Relaxed structures from a DFT study of an O vacancy in a stack of monoclinic HfO2(010) between TiN(001) electrodes with 7.5 more O per nm²

They can include metastable forms and reference structures, such as a clean host or a free molecule. Learned potentials proposed many of the starting structures, and made any amorphous part.

A periodic cell (Hf56N60O128Ti60), relaxed in HSE06:
304
Lattice="10.59 0 0 3.6134 10.0883 0 0.1705 -0.6816 30.7804" pbc="T T T"
Ti 1.647 4.2 0.062
Ti 3.882 6.025 0.084
Ti 12.79 8.456 0.075
Ti 3.254 1.61 0.184
N 10.092 4.824 0.237
N 8.324 7.221 0.182
N 1.25 2.147 0.344
N 3.577 3.846 0.342
N 5.961 5.355 0.289
N 12.466 6.333 0.28
N 10.72 8.831 0.292
N 9.519 0.387 0.362
N 5.311 1.381 0.385
N 7.567 3.049 0.357
N 4.257 7.956 0.358
N 6.606 9.699 0.365
Ti 10.001 4.718 2.103
Ti 8.327 7.196 2.088
N 0.914 0.039 2.348
Ti 9.485 0.456 2.312
N 7.4 0.868 2.277
Ti 5.362 1.286 2.296
Ti 7.673 2.966 2.322
N 12.093 4.246 2.287
N 8.026 5.124 2.294
Ti 5.992 5.521 2.266
N 3.924 5.913 2.311
Ti 10.651 8.889 2.278
N 3.281 1.729 2.369
Ti 1.153 2.211 2.353
N 9.766 2.567 2.399
N 5.637 3.409 2.399
Ti 3.68 3.803 2.39
Ti 12.426 6.314 2.376
N 10.35 6.766 2.401
N 6.302 7.571 2.402
Ti 4.256 7.989 2.399
N 12.761 8.452 2.352
N 8.657 9.269 2.367
Ti 6.608 9.672 2.405
Ti 12.067 4.304 4.426
Ti 0.937 -0.016 4.483
N 9.435 0.46 4.464
Ti 7.397 0.931 4.483
N 5.348 1.296 4.49
Ti 3.304 1.659 4.461
N 1.229 2.137 4.455
Ti 9.704 2.643 4.465
N 7.714 3.007 4.473
Ti 5.71 3.367 4.496
N 3.577 3.834 4.459
N 10.062 4.673 4.459
Ti 8.04 5.052 4.494
N 5.987 5.488 4.479
Ti 3.91 5.979 4.484
N 12.416 6.357 4.478
Ti 10.367 6.732 4.461
N 8.336 7.184 4.495
Ti 6.353 7.639 4.503
N 4.231 8.026 4.468
Ti 12.71 8.385 4.451
N 10.705 8.839 4.46
Ti 8.636 9.272 4.491
N 6.602 9.694 4.487
N 12.093 4.26 6.548
N 8.043 5.089 6.541
Ti 4.179 8.011 6.536
N 12.774 8.443 6.534
N 0.915 0.058 6.588
Ti 9.471 0.457 6.604
N 3.265 1.752 6.559
Ti 1.198 2.239 6.592
N 9.774 2.568 6.555
Ti 7.708 2.952 6.604
N 5.641 3.42 6.611
Ti 3.592 3.825 6.556
Ti 5.976 5.516 6.639
N 3.914 5.923 6.64
Ti 12.419 6.308 6.581
N 10.369 6.729 6.639
N 8.669 9.262 6.554
Ti 6.628 9.72 6.571
N 7.392 0.861 6.689
Ti 5.318 1.288 6.691
N 6.302 7.585 6.653
Ti 10.701 8.887 6.686
Ti 8.391 7.151 6.832
Ti 10.065 4.65 6.853
N 9.482 0.385 8.565
N 5.168 1.45 8.585
N 1.25 2.193 8.564
N 3.523 3.901 8.569
N 5.973 5.489 8.642
N 4.228 8.034 8.63
N 10.87 8.761 8.572
N 6.593 9.713 8.608
Ti 0.916 0.035 8.747
N 7.681 2.98 8.668
N 12.43 6.364 8.701
N 8.295 7.011 8.702
N 10.11 4.626 8.764
Ti 3.884 5.95 8.842
Ti 5.69 3.403 8.876
Ti 6.19 7.66 8.914
Ti 7.53 0.796 8.986
Ti 3.126 1.982 9.137
Ti 12.856 8.364 9.215
Ti 10.459 6.896 9.258
Ti 12.135 4.191 9.449
Ti 9.674 2.614 9.516
Ti 8.006 5.134 9.577
Ti 8.282 9.853 9.71
O 6.44 0.293 10.41
O 1.048 0.363 10.482
O 8.639 1.299 10.588
O 2.702 3.043 10.645
O 5.567 3.321 10.641
O 3.731 0.857 10.766
O 10.881 3.095 10.789
O 3.914 5.867 10.793
O 9.334 6.175 10.82
O 11.311 7.805 10.807
O 6.043 7.934 10.799
O 8.617 3.736 10.961
O 11.962 5.286 10.994
O 6.914 5.539 11.04
O 13.646 8.401 10.986
O 8.529 8.606 11.087
Hf 5.155 4.786 11.95
Hf 4.797 9.122 11.913
Hf 10.254 4.728 11.961
Hf 10.259 9.152 12.019
Hf 12.86 6.813 12.104
Hf 7.582 7.075 12.191
Hf 2.98 1.969 12.364
Hf 8.315 2.113 12.378
O 1.467 0.784 13.023
O 6.788 0.868 12.98
O 4.438 3.274 13.245
O 11.356 5.899 13.285
O 6.086 5.989 13.281
O 9.744 3.296 13.413
O 3.476 5.69 13.423
O 8.742 5.741 13.448
O 3.671 8.228 13.434
O 6.351 8.436 13.381
O 11.659 8.366 13.388
O 1.845 3.23 13.525
O 7.09 3.333 13.489
O 9.021 8.277 13.476
O 9.384 0.836 13.621
O 4.107 0.829 13.676
Hf 11.025 1.937 14.425
Hf 5.713 1.967 14.399
Hf 4.922 7.012 14.541
Hf 10.239 6.977 14.542
Hf 3.076 4.21 14.878
Hf 8.368 4.227 14.908
Hf 7.597 9.279 14.888
Hf 12.89 9.262 14.86
O 0.387 0.227 15.567
O 5.701 0.251 15.563
O 4.729 5.309 15.654
O 10.009 5.312 15.69
O 4.303 2.841 15.94
O 1.651 2.839 15.999
O 9.598 2.839 15.988
O 6.95 2.854 15.974
O 3.493 7.888 16.037
O 6.153 7.917 15.955
O 8.791 7.896 16.048
O 11.455 7.912 15.955
O 8.331 0.255 16.335
O 12.694 5.336 16.262
O 7.394 5.351 16.282
O 3.033 0.257 16.353
Hf 5.742 4.235 17.048
Hf 11.036 4.22 17.06
Hf 4.923 9.289 17.064
Hf 10.224 9.292 17.052
Hf 3.045 1.971 17.477
Hf 8.343 1.963 17.48
Hf 7.518 7.017 17.504
Hf 12.809 7.006 17.497
O 1.335 0.915 18.17
O 6.629 0.913 18.169
O 5.816 5.946 18.201
O 11.118 5.941 18.203
O 4.477 3.344 18.504
O 9.772 3.343 18.526
O 1.833 3.356 18.617
O 7.128 3.357 18.609
O 3.657 8.394 18.553
O 6.305 8.399 18.6
O 8.955 8.401 18.554
O 11.603 8.394 18.601
O 3.169 5.938 18.938
O 8.464 5.943 18.94
O 3.976 0.915 18.97
O 9.273 0.905 18.966
Hf 5.696 1.968 19.648
Hf 10.988 1.963 19.653
Hf 4.873 7.01 19.651
Hf 10.17 7.013 19.651
Hf 3.106 4.231 20.085
Hf 8.399 4.232 20.085
Hf 7.581 9.28 20.083
Hf 12.872 9.275 20.09
O 0.388 0.24 20.767
O 5.682 0.251 20.771
O 4.81 5.304 20.798
O 10.105 5.301 20.795
O 1.675 2.843 21.134
O 6.965 2.851 21.134
O 6.146 7.887 21.118
O 11.441 7.887 21.127
O 4.322 2.849 21.182
O 9.614 2.842 21.178
O 3.502 7.898 21.229
O 8.797 7.901 21.21
O 7.451 5.304 21.533
O 12.754 5.297 21.533
O 3.032 0.239 21.564
O 8.322 0.243 21.563
Hf 5.762 4.239 22.242
Hf 11.052 4.226 22.231
Hf 4.935 9.272 22.258
Hf 10.226 9.28 22.26
Hf 3.06 1.951 22.674
Hf 8.345 1.953 22.683
Hf 7.533 7.025 22.678
Hf 12.829 7.005 22.688
O 1.34 0.895 23.384
O 6.629 0.897 23.409
O 5.876 5.908 23.477
O 11.174 5.892 23.453
O 9.778 3.35 23.683
O 4.49 3.352 23.7
O 6.328 8.404 23.737
O 1.83 3.327 23.776
O 7.114 3.331 23.782
O 3.676 8.402 23.789
O 8.971 8.402 23.752
O 11.618 8.387 23.76
O 8.557 5.931 24.047
O 3.254 5.934 24.081
O 3.986 0.925 24.168
O 9.265 0.902 24.154
Hf 10.974 1.968 24.841
Hf 10.198 7.009 24.832
Hf 5.681 1.981 24.882
Hf 4.904 7.039 24.861
Hf 3.061 4.228 25.193
Hf 8.327 4.272 25.197
Hf 7.538 9.305 25.321
Hf 12.85 9.277 25.324
O 5.556 0.322 26.136
O 10.826 0.34 26.062
O 9.554 2.966 26.243
O 11.474 7.908 26.249
O 6.124 8.024 26.214
O 1.636 2.809 26.349
O 6.917 2.883 26.349
O 4.313 3.017 26.303
O 9.825 5.497 26.288
O 4.503 5.558 26.322
O 8.819 7.941 26.331
O 12.48 5.257 26.438
O 7.211 5.349 26.463
O 3.533 7.977 26.475
O 8.143 0.29 26.713
O 2.881 0.383 26.698
Hf 10.251 9.123 27.355
Hf 4.98 9.297 27.373
Hf 10.997 4.158 27.548
Hf 8.328 2.08 27.685
Hf 5.716 4.448 27.662
Hf 3.194 2.122 27.82
Hf 2.83 6.456 27.764
Hf 8.314 6.504 27.796
O 10.048 2.618 28.63
O 11.67 5.694 28.684
O 4.947 2.831 28.759
O 6.631 5.926 28.792
O 9.965 7.482 28.783
O 1.943 3.285 28.943
O 9.258 5.039 28.899
O 4.07 5.362 28.929
O 7.712 8.153 28.948
O 0.619 0.298 28.98
O 7.278 3.396 28.955
O 13.013 7.904 29.09
O 5.243 8.201 29.064
O 6.384 -0.188 29.176
O 3.356 0.762 29.216
O 8.554 0.802 29.245
Ti 10.242 1.384 30.046
Ti 10.597 6.12 30.161
Ti 6.409 7.229 30.241
Ti 8.942 8.596 30.263
Ti 8.198 4.321 30.446
Ti 5.779 2.809 30.509
Ti 4.752 9.3 30.641
Ti 7.552 0.29 30.715
